Relaxed crystal structures

Sr4Ta3O10 (I4/mmm), relaxed in r2SCAN:
{"group": "I4/mmm", "cell": {"a": 4.032, "c": 28.662}, "sites": [["Sr", "4e", 0, 0, 0.2964], ["Sr", "4e", 0, 0, 0.4313], ["Ta", "2a", 0, 0, 0], ["Ta", "4e", 0, 0, 0.1407], ["O", "4c", 0, 0.5, 0], ["O", "4e", 0, 0, 0.0708], ["O", "4e", 0, 0, 0.2118], ["O", "8g", 0, 0.5, 0.1403]]}

BaLaScTaO6 (F-43m), relaxed in r2SCAN:
{"group": "F-43m", "cell": {"a": 8.172}, "sites": [["Ba", "4c", 0.25, 0.25, 0.25], ["La", "4d", 0.75, 0.75, 0.75], ["Ta", "4a", 0, 0, 0], ["Sc", "4b", 0.5, 0.5, 0.5], ["O", "24f", 0.2449, 0, 0]]}

Ta2O3F3 (R-3m), relaxed in r2SCAN:
{"group": "R-3m", "cell": {"a": 5.607, "c": 13.704}, "sites": [["Ta", "6c", 0, 0, 0.2364], ["O", "9d", 0.5, 0, 0.5], ["F", "9e", 0.5, 0, 0]]}

TaNbO3F3 (R3m), relaxed in PBEsol:
{"group": "R3m", "cell": {"a": 5.597, "c": 13.72}, "sites": [["Ta", "3a", 0, 0, 0.2368], ["Nb", "3a", 0, 0, 0.7631], ["O", "9b", 0.5001, 0.4999, 0.5], ["F", "9b", 0.4982, 0.5018, -0.0004]]}

Ta3Nb3O10F8 (Cm), relaxed in r2SCAN:
{"group": "Cm", "cell": {"a": 9.663, "b": 5.609, "c": 13.692, "beta": 89.48}, "sites": [["Ta", "2a", 0.009, 0, 0.009], ["Nb", "2a", 0.6677, 0, 0.1517], ["Ta", "2a", 0.3631, 0, 0.3316], ["Nb", "2a", 0.9886, 0, 0.4914], ["Ta", "2a", 0.6888, 0, 0.6694], ["Nb", "2a", 0.3138, 0, 0.8295], ["O", "2a", 0.8392, 0, 0.0808], ["O", "2a", 0.5109, 0, 0.248], ["F", "2a", 0.1767, 0, 0.4154], ["O", "2a", 0.8389, 0, 0.5807], ["F", "2a", 0.5036, 0, 0.7438], ["O", "2a", 0.1669, 0, 0.9131], ["O", "4b", 0.089, 0.2497, 0.0801], ["F", "4b", 0.7564, 0.2561, 0.2495], ["O", "4b", 0.4249, 0.2505, 0.4132], ["F", "4b", 0.0892, 0.2533, 0.5811], ["O", "4b", 0.7526, 0.2489, 0.7476], ["F", "4b", 0.4221, 0.2503, 0.9129]]}

Ta3O5F4 (C2/m), relaxed in r2SCAN:
{"group": "C2/m", "cell": {"a": 24.198, "b": 5.605, "c": 5.603, "beta": 103.38}, "sites": [["Ta", "4i", 0.0811, 0, 0.1134], ["Ta", "4i", 0.2425, 0, 0.2148], ["Ta", "4i", 0.4202, 0, 0.4423], ["O", "2a", 0, 0, 0], ["O", "4i", 0.165, 0, 0.1608], ["F", "4i", 0.3322, 0, 0.3322], ["O", "2d", 0, 0.5, 0.5], ["O", "8j", 0.0835, 0.2504, 0.3402], ["F", "8j", 0.0842, 0.2536, 0.8382], ["O", "4e", 0.25, 0.25, 0], ["F", "4f", 0.25, 0.25, 0.5]]}

Ta6Nb2O13F11 (C2/m), relaxed in PBEsol:
{"group": "C2/m", "cell": {"a": 11.219, "b": 11.203, "c": 7.84, "beta": 90.06}, "sites": [["Ta", "4i", 0.9873, 0, 0.2509], ["Nb", "4i", 0.487, 0, 0.2627], ["Ta", "8j", 0.2638, 0.25, 0.2381], ["O", "2a", 0, 0, 0], ["O", "2c", 0, 0, 0.5], ["F", "2b", 0, 0.5, 0], ["O", "2d", 0, 0.5, 0.5], ["O", "4e", 0.25, 0.25, 0], ["F", "4f", 0.25, 0.25, 0.5], ["F", "8j", 0.1262, 0.1264, 0.2544], ["O", "8j", 0.8743, 0.1258, 0.2512], ["O", "8j", 0.3744, 0.1256, 0.2508], ["F", "8j", 0.6262, 0.1272, 0.2519]]}

Ta3O5F4 (P21), relaxed in r2SCAN:
{"group": "P2_1", "cell": {"a": 5.597, "b": 5.597, "c": 11.726, "beta": 89.84}, "sites": [["Ta", "2a", 0.7758, 0, 0.0116], ["Ta", "2a", 0.7504, 0.9641, 0.3324], ["Ta", "2a", 0.7503, 0.0166, 0.6558], ["O", "2a", 0.7437, 0.0168, 0.1677], ["O", "2a", 0.7617, -0.0031, 0.4979], ["F", "2a", 0.7353, -0.0301, 0.8345], ["O", "2a", 0.0028, 0.7505, 0.0074], ["F", "2a", 0.4978, 0.2445, -0.0076], ["O", "2a", -0.0005, 0.7375, 0.3257], ["O", "2a", 0.4989, 0.7408, 0.3332], ["F", "2a", 0.0062, 0.24, 0.3307], ["F", "2a", 0.4992, 0.2432, 0.3381]]}
